Relaxed crystal structures

LaFe2Co3 (P6/mmm), relaxed in PBE:
{"group": "P6/mmm", "cell": {"a": 5.158, "c": 3.888}, "sites": [["La", "1a", 0, 0, 0], ["Fe", "2c", "1/3", "2/3", 0], ["Co", "3g", 0.5, 0, 0.5]]}

LuFe2Co3 (P6/mmm), relaxed in PBE:
{"group": "P6/mmm", "cell": {"a": 4.966, "c": 3.888}, "sites": [["Lu", "1a", 0, 0, 0], ["Fe", "2c", "1/3", "2/3", 0], ["Co", "3g", 0.5, 0, 0.5]]}
